Relaxed crystal structures

ErCu2Si2 (I4/mmm), relaxed in r2SCAN:
{"group": "I4/mmm", "cell": {"a": 3.932, "c": 9.888}, "sites": [["Er", "2a", 0, 0, 0], ["Cu", "4d", 0, 0.5, 0.25], ["Si", "4e", 0, 0, 0.3824]]}

ErCu2Si2 (I4/mmm), relaxed in PBE:
{"group": "I4/mmm", "cell": {"a": 3.957, "c": 9.964}, "sites": [["Er", "2a", 0, 0, 0], ["Cu", "4d", 0, 0.5, 0.25], ["Si", "4e", 0, 0, 0.3827]]}

ErNi2As2 (I4/mmm), relaxed in r2SCAN:
{"group": "I4/mmm", "cell": {"a": 3.996, "c": 9.772}, "sites": [["Er", "2a", 0, 0, 0], ["Ni", "4d", 0, 0.5, 0.25], ["As", "4e", 0, 0, 0.3714]]}
